Relaxed crystal structures

HfCoP (Pnma), relaxed in r2SCAN:
{"group": "Pnma", "cell": {"a": 6.241, "b": 3.652, "c": 7.049}, "sites": [["Hf", "4c", 0.0199, 0.25, 0.1832], ["Co", "4c", 0.1382, 0.25, 0.5619], ["P", "4c", 0.273, 0.25, 0.8855]]}

Hf5NiAs3 (P63/mcm), relaxed in r2SCAN:
{"group": "P6_3/mcm", "cell": {"a": 8.135, "c": 5.499}, "sites": [["Hf", "4d", "1/3", "2/3", 0], ["Hf", "6g", 0.2658, 0, 0.25], ["Ni", "2b", 0, 0, 0], ["As", "6g", 0.6141, 0, 0.25]]}
